Relaxed surfaces of AlP (F-43m)

Miller indices refer to the conventional cell with roughly a = 5.5 Å. A slab's termination, or an adsorbate's site, needn't be the most stable one. Unless it was free, the lattice is the bulk crystal's, which may come from another functional.

A (110) slab (11 Al and 11 P atoms), relaxed in r2SCAN+rVV10 with the first 6 atoms held:
22
Lattice="3.868 0 0 0 5.4702 0 0 0 33.26" pbc="T T F"
Al 0 0 14.696
P 1.934 1.368 14.696
Al 1.934 2.735 16.63
P 0 4.103 16.63
Al 0 0 18.564
P 1.934 1.368 18.564
P 1.934 1.491 6.789
Al 0 0.381 7.394
Al 1.934 2.712 8.81
P 0 4.082 8.908
P 1.934 1.378 10.806
Al 0 5.469 10.851
Al 1.934 2.727 12.753
P 0 4.095 12.771
Al 1.934 2.727 20.507
P 0 4.095 20.489
Al 0 5.469 22.409
P 1.934 1.378 22.454
P 0 4.082 24.352
Al 1.934 2.712 24.45
Al 0 0.381 25.866
P 1.934 1.491 26.471
